Relaxed structures from a DFT study of interstitial Cl in amorphous In-Ga-Zn oxide (In:Ga:Zn = 2:1:1)

They can include metastable forms and reference structures, such as a clean host or a free molecule. Learned potentials proposed many of the starting structures, and made any amorphous part.

A periodic cell (ClGa18In36O99Zn18, charge -1), relaxed in r2SCAN:
172
Lattice="13.1053 0 0 0 13.1053 0 0 0 13.1053" pbc="T T T"
O 4.943 11.337 0.135
O 2.217 1.997 0.214
In 11.168 4.682 0.31
Cl 1.954 5.008 0.267
O 9.052 4.395 0.375
Zn 11.655 11.481 0.377
O 6.478 0.487 0.506
O 12.354 0.918 0.481
O 10.208 7.006 0.547
In 2.89 10.985 0.478
In 8.493 12.976 0.577
Ga 1.045 0.601 0.663
Ga 8.914 9.791 0.707
In 4.738 5.487 0.826
In 8.137 6.374 0.819
O 7.573 8.461 0.929
In 5.779 2.358 1.078
O 1.796 9.388 1.317
In 0.825 7.184 1.433
O 10.22 12.306 1.467
O 4.855 8.632 1.654
O 12.415 5.747 1.773
In 10.972 1.27 1.99
O 8.899 1.522 1.977
O 6.418 5.77 1.95
O 12.556 11.326 2.057
In 5.431 12.193 2.055
In 2.649 2.512 2.237
O 10.982 3.421 2.21
O 4.432 1.252 2.283
O 1.573 0.351 2.441
O 9.719 9.578 2.396
In 8.921 3.82 2.483
O 3.995 4.228 2.456
Ga 0.433 9.917 2.456
O 7.003 10.87 2.524
O 3.569 11.219 2.506
O 6.934 3.09 2.599
In 10.636 7.63 2.556
O 12.596 8.361 2.556
O 2.456 7.066 2.67
O 0.642 2.893 2.785
O 9.201 5.975 2.836
In 6.58 8.855 2.854
In 3.249 8.993 2.97
In 10.796 11.268 3.262
In 12.55 4.411 3.356
Zn 7.703 1.417 3.562
Zn 3.123 5.568 3.59
O 6.323 0.138 3.717
O 11.594 0.514 3.824
In 5.909 4.48 3.828
Zn 2.346 12.088 3.768
O 1.524 9.97 3.998
In 0.453 1.185 4.102
Ga 4.673 1.214 4.206
Zn 7.567 11.687 4.22
O 2.806 2.091 4.345
O 4.783 9.142 4.366
O 6.971 7.657 4.472
O 9.397 11.884 4.628
O 4.682 5.884 4.712
O 10.323 7.827 4.688
O 7.797 4.565 4.806
O 8.929 1.939 4.892
O 1.777 4.989 4.902
In 8.622 6.484 4.893
O 3.948 12.735 4.92
O 11.585 5.016 5.025
O 11.947 10.408 4.975
O 5.492 2.641 5.056
Zn 10.126 0.502 5.22
Ga 0.352 9.357 5.324
O 1.155 12.683 5.306
Ga 5.168 7.56 5.351
Zn 4.732 10.861 5.425
Ga 2.075 3.261 5.582
O 0.379 7.503 5.561
O 6.61 10.781 5.622
O 0.297 2.659 5.658
Zn 10.395 9.52 5.729
Ga 1.921 6.454 6.047
O 3.15 7.787 6.028
In 11.542 6.808 6.223
In 8.134 3.175 6.366
In 11.991 3.772 6.681
O 9.524 6.35 6.849
In 2.894 12.895 6.781
O 11.062 0.194 6.916
O 3.521 10.904 6.896
In 12.884 12.136 6.867
Zn 4.975 2.433 6.953
O 0.746 10.152 6.97
O 2.954 2.807 7.081
O 5.783 7.382 7.05
O 9.271 10.183 7.092
O 10.051 3.283 7.243
Ga 7.495 10.736 7.159
O 11.249 8.535 7.409
In 2.581 9.156 7.506
O 6.893 2.057 7.654
O 2.243 5.418 7.669
O 12.333 5.558 7.781
O 7.955 12.412 7.756
O 1.174 0.293 7.926
O 4.554 0.583 7.926
O 7.494 4.7 7.929
Zn 5.767 5.7 7.883
Zn 10.679 1.763 8.176
O 4.971 3.988 8.302
In 9.959 12.051 8.329
Zn 6.474 0.299 8.388
Ga 9.002 5.596 8.437
O 1.033 7.854 8.396
O 12.401 2.741 8.613
Zn 5.54 8.529 8.571
O 7.01 9.74 8.623
Ga 3.122 3.938 8.651
Ga 0.82 6.072 8.656
In 9.522 8.764 8.68
In 12.68 9.316 8.75
O 11.975 11.342 8.66
Ga 0.764 1.698 9.059
Zn 6.672 3.327 9.151
O 3.797 9.107 9.173
O 8.384 7.187 9.333
Zn 3.53 0.652 9.579
O 10.032 0.757 9.641
O 2.392 2.397 9.652
O 5.49 6.732 9.718
O 9.31 10.644 9.828
O 9.785 4.795 9.88
O 0.656 4.874 10.014
O 2.66 12.044 9.979
In 11.76 4.316 10.128
O 11.167 8.672 10.21
Ga 3.715 10.578 10.236
O 0.807 9.897 10.431
O 7.195 13.058 10.426
O 3.491 4.605 10.461
In 7.371 10.752 10.547
O 5.348 11.301 10.477
O 0.179 0.882 10.59
Ga 8.517 1.216 10.663
O 7.684 2.844 10.675
Ga 7.076 7.145 10.66
Ga 3.996 6.344 10.795
O 2.298 7.07 10.768
In 0.694 11.975 10.76
Zn 10.751 10.517 11.043
O 4.423 1.278 11.168
O 6.714 8.848 11.284
Ga 1.731 8.67 11.427
Zn 8.608 4.343 11.496
In 11.464 1.073 11.621
Zn 0.831 5.957 11.593
O 11.829 11.965 11.647
In 3.253 2.905 11.706
O 11.401 3.171 11.84
O 11.933 5.823 11.778
In 5.554 12.861 11.84
O 7.558 5.959 11.912
O 3.271 9.652 11.899
In 11.369 7.826 12.13
O 9.439 0.967 12.226
O 4.646 6.898 12.443
O 0.423 7.873 12.551
O 8.086 11.103 12.723
In 5.394 8.94 12.845
O 10.579 9.709 12.844
O 1.461 12.196 12.788
O 4.879 3.641 12.913

A periodic cell (ClGa18In36O99Zn18, charge -1), relaxed in HSE06:
172
Lattice="13.1053 0 0 0 13.1053 0 0 0 13.1053" pbc="T T T"
O 2.212 2.017 0.231
O 4.898 11.419 0.154
O 9.106 4.425 0.303
In 11.222 4.64 0.268
Cl 1.989 5.019 0.252
Zn 11.624 11.456 0.392
O 6.501 0.5 0.508
O 12.359 0.934 0.488
In 2.889 10.984 0.501
O 10.195 7.053 0.564
In 8.503 12.989 0.566
Ga 1.046 0.617 0.686
Ga 8.903 9.781 0.696
In 4.777 5.432 0.803
In 8.151 6.384 0.792
O 7.571 8.453 0.937
In 5.771 2.333 1.114
O 1.777 9.402 1.322
In 0.82 7.171 1.421
O 10.21 12.32 1.482
O 4.839 8.68 1.634
O 12.453 5.696 1.711
O 6.445 5.754 1.905
In 10.981 1.249 1.999
O 8.913 1.543 1.973
O 10.992 3.403 2.148
O 12.521 11.292 2.074
In 5.423 12.182 2.064
O 4.411 1.253 2.284
In 2.641 2.524 2.252
In 8.929 3.792 2.332
O 4.001 4.226 2.441
O 9.705 9.581 2.386
O 1.551 0.363 2.462
O 12.57 8.325 2.515
Ga 0.404 9.887 2.465
O 3.558 11.214 2.525
O 6.951 3.113 2.591
In 10.6 7.642 2.558
O 6.969 10.86 2.55
O 2.43 7.086 2.67
O 0.651 2.909 2.825
O 9.2 5.911 2.829
In 6.56 8.855 2.835
In 3.232 8.998 2.965
In 12.51 4.402 3.312
In 10.768 11.242 3.263
Zn 7.705 1.449 3.579
Zn 3.127 5.582 3.564
O 6.321 0.155 3.688
O 11.603 0.565 3.837
In 5.911 4.469 3.841
Zn 2.328 12.095 3.772
O 1.496 9.948 3.996
In 0.459 1.201 4.13
Ga 4.66 1.208 4.199
Zn 7.544 11.693 4.235
O 2.797 2.09 4.348
O 6.984 7.673 4.446
O 4.768 9.127 4.352
O 9.387 11.905 4.601
O 4.697 5.911 4.657
O 10.3 7.79 4.676
O 8.902 1.926 4.939
O 7.696 4.606 4.929
O 1.827 4.995 4.915
In 8.604 6.459 4.872
O 11.91 10.335 4.931
O 3.942 12.737 4.919
O 5.465 2.638 5.035
O 11.627 5 5.011
Zn 10.132 0.504 5.222
Ga 5.187 7.56 5.333
Ga 0.335 9.348 5.329
O 1.139 12.685 5.324
Zn 4.721 10.845 5.42
Ga 2.087 3.269 5.585
O 0.375 7.499 5.588
O 6.596 10.8 5.649
O 0.321 2.653 5.694
Zn 10.387 9.477 5.752
Ga 1.931 6.454 6.05
O 3.145 7.791 6.051
In 11.537 6.787 6.207
In 8.159 3.19 6.396
In 12.005 3.768 6.673
O 9.535 6.309 6.817
In 2.901 12.887 6.773
O 11.074 0.172 6.922
Zn 4.977 2.45 6.947
O 3.485 10.898 6.87
In 12.904 12.151 6.913
O 5.778 7.385 7.037
O 0.721 10.152 6.969
O 2.968 2.829 7.085
O 9.256 10.156 7.106
O 10.082 3.259 7.233
Ga 7.489 10.725 7.177
O 11.242 8.502 7.425
In 2.562 9.16 7.505
O 6.887 2.072 7.646
O 2.246 5.431 7.681
O 12.348 5.551 7.75
O 7.959 12.4 7.763
O 1.201 0.294 7.934
O 4.546 0.574 7.918
Zn 5.796 5.707 7.885
O 7.513 4.707 7.979
Zn 10.715 1.746 8.177
O 4.974 4.004 8.309
In 9.95 12.047 8.328
Zn 6.48 0.309 8.365
Ga 9.016 5.624 8.429
O 1.028 7.871 8.427
O 12.418 2.742 8.62
Ga 0.812 6.084 8.637
Zn 5.517 8.534 8.554
O 6.969 9.767 8.644
O 11.94 11.312 8.64
Ga 3.128 3.944 8.654
In 9.55 8.782 8.708
In 12.675 9.316 8.755
Ga 0.774 1.694 9.068
Zn 6.67 3.325 9.156
O 3.784 9.145 9.16
O 8.393 7.216 9.317
Zn 3.527 0.654 9.575
O 10.029 0.742 9.631
O 2.388 2.406 9.659
O 5.489 6.75 9.724
O 9.299 10.644 9.837
O 9.823 4.831 9.859
O 0.642 4.911 10.008
O 2.665 12.046 10.014
In 11.776 4.317 10.114
O 11.177 8.679 10.226
Ga 3.725 10.588 10.253
O 0.802 9.909 10.447
O 7.195 13.06 10.442
O 3.496 4.595 10.473
O 5.352 11.3 10.53
O 0.172 0.852 10.576
Ga 7.082 7.166 10.643
In 7.362 10.757 10.559
Ga 8.528 1.206 10.66
O 7.716 2.84 10.659
Ga 3.999 6.331 10.796
O 2.318 7.082 10.782
In 0.723 11.973 10.824
Zn 10.759 10.528 11.039
O 4.417 1.277 11.166
O 6.71 8.852 11.305
Zn 8.62 4.368 11.443
Ga 1.734 8.676 11.424
In 11.483 1.062 11.629
Zn 0.835 5.971 11.591
In 3.263 2.894 11.714
O 11.846 11.962 11.668
O 11.452 3.158 11.809
O 11.923 5.834 11.777
O 7.578 5.983 11.888
O 3.278 9.65 11.914
In 5.554 12.883 11.854
In 11.373 7.829 12.146
O 9.461 0.96 12.217
O 4.657 6.859 12.448
O 0.426 7.871 12.549
O 8.09 11.113 12.737
In 5.358 8.886 12.824
O 10.568 9.711 12.835
O 1.476 12.211 12.824
O 4.902 3.594 12.918

A periodic cell (Ga18In36O99Zn18), relaxed in r2SCAN:
171
Lattice="13.1053 0 0 0 13.1053 0 0 0 13.1053" pbc="T T T"
O 4.857 11.402 0.124
O 2.114 2.111 0.252
O 2.284 5.469 0.26
O 10.479 6.723 0.329
In 11.067 4.593 0.431
Zn 11.662 11.462 0.397
O 6.469 0.533 0.501
O 12.316 1.054 0.494
O 8.938 4.335 0.459
In 2.809 11.015 0.49
In 8.499 13.022 0.593
Ga 1 0.663 0.68
Ga 8.89 9.836 0.744
In 7.967 6.279 0.84
In 4.343 5.589 0.888
O 7.725 8.382 1.004
In 5.73 2.409 1.073
O 1.826 9.307 1.233
In 1.023 6.875 1.269
O 10.251 12.324 1.47
O 12.645 5.412 1.569
O 4.868 8.699 1.588
O 6.19 5.769 1.914
In 10.946 1.27 2.049
O 8.877 1.491 2.032
O 12.58 11.152 2.033
In 5.407 12.187 2.039
O 4.395 1.267 2.284
In 2.613 2.544 2.28
O 10.902 3.417 2.333
O 12.647 8.07 2.346
O 1.532 0.337 2.436
O 9.796 9.602 2.385
Ga 0.405 9.672 2.36
In 10.614 7.658 2.475
O 7.005 10.844 2.471
O 3.538 11.197 2.507
O 6.889 3.067 2.612
In 8.863 3.813 2.638
O 3.892 4.22 2.578
O 2.601 7 2.639
O 9.196 6.065 2.732
In 6.565 8.821 2.8
O 0.603 2.846 2.861
In 3.248 8.972 2.919
In 10.863 11.297 3.281
In 12.552 4.409 3.363
Zn 7.647 1.395 3.586
O 6.292 0.098 3.709
Zn 2.303 12.05 3.74
O 11.596 0.446 3.845
In 5.854 4.49 3.774
Zn 3.102 5.579 3.771
O 1.462 9.85 3.929
In 0.455 1.154 4.141
Ga 4.648 1.206 4.203
Zn 7.566 11.644 4.174
O 2.764 2.05 4.399
O 6.949 7.634 4.43
O 4.749 9.106 4.358
O 9.39 11.851 4.612
O 7.883 4.553 4.661
O 10.336 7.841 4.661
O 4.711 5.83 4.845
In 8.629 6.524 4.845
O 8.907 1.935 4.897
O 3.93 12.715 4.899
O 1.739 4.997 5.047
O 11.599 5.052 5.026
O 11.937 10.404 5.003
O 5.482 2.635 5.051
Zn 10.08 0.471 5.217
Ga 0.347 9.357 5.335
O 1.151 12.628 5.298
Ga 5.169 7.554 5.356
Zn 4.732 10.852 5.381
Ga 2.051 3.238 5.62
O 0.341 7.503 5.611
O 6.612 10.771 5.605
O 0.283 2.613 5.725
Zn 10.355 9.532 5.717
O 3.134 7.715 6.13
Ga 1.835 6.452 6.219
In 8.137 3.213 6.343
In 11.516 6.829 6.258
In 11.997 3.802 6.661
O 9.502 6.342 6.809
In 2.901 12.874 6.763
O 11.05 0.203 6.907
O 3.541 10.899 6.877
In 12.873 12.137 6.857
Zn 4.958 2.484 6.954
O 5.826 7.433 7.043
O 0.747 10.18 6.967
O 2.981 2.874 7.112
O 9.272 10.242 7.098
Ga 7.49 10.793 7.146
O 10.059 3.313 7.26
O 11.206 8.552 7.439
In 2.586 9.179 7.51
O 6.859 2.116 7.637
O 7.951 12.474 7.742
O 1.172 0.319 7.891
O 4.527 0.609 7.933
O 7.481 4.729 7.873
O 2.067 5.402 7.88
O 12.288 5.539 7.885
Zn 5.752 5.743 7.86
Zn 10.673 1.755 8.129
In 9.948 12.083 8.339
Zn 6.454 0.344 8.366
O 4.939 4.064 8.41
Ga 8.947 5.677 8.424
O 0.986 7.916 8.356
Zn 5.558 8.587 8.544
O 12.422 2.769 8.617
O 7.015 9.812 8.629
Ga 3.088 3.965 8.685
In 9.489 8.831 8.697
O 11.974 11.392 8.68
In 12.65 9.37 8.752
Ga 0.716 6.208 8.861
Ga 0.761 1.676 9.055
Zn 6.671 3.375 9.142
O 3.823 9.163 9.162
O 8.333 7.258 9.297
Zn 3.504 0.687 9.581
O 10.04 0.812 9.651
O 2.33 2.462 9.688
O 5.544 6.758 9.691
O 9.297 10.696 9.845
In 11.657 4.277 9.929
O 9.751 4.952 9.912
O 2.607 12.08 9.969
O 11.149 8.695 10.232
Ga 3.68 10.626 10.226
O 0.13 5.49 10.443
O 7.181 13.094 10.433
O 0.746 9.904 10.474
O 5.317 11.334 10.508
O 0.127 0.912 10.591
O 7.707 2.888 10.643
O 3.274 4.697 10.557
O 2.385 7.135 10.608
In 7.347 10.801 10.561
Ga 8.508 1.245 10.662
Ga 7.088 7.207 10.689
Ga 4.077 6.408 10.761
In 0.645 11.991 10.78
Zn 10.702 10.567 11.084
O 4.383 1.318 11.171
O 6.729 8.904 11.33
Ga 1.691 8.627 11.395
Zn 8.592 4.356 11.533
In 11.444 1.149 11.649
Zn 1.562 5.613 11.658
O 11.79 12.011 11.684
In 3.234 2.923 11.784
O 11.388 3.381 11.814
O 7.617 5.998 11.893
O 3.212 9.68 11.874
In 5.528 12.911 11.852
In 11.478 7.944 12.143
O 9.434 1.061 12.241
O 4.73 6.936 12.39
O 0.419 7.734 12.463
In 5.229 8.996 12.738
O 8.105 11.148 12.742
O 1.417 12.266 12.789
O 10.559 9.706 12.867
O 4.78 3.712 12.975
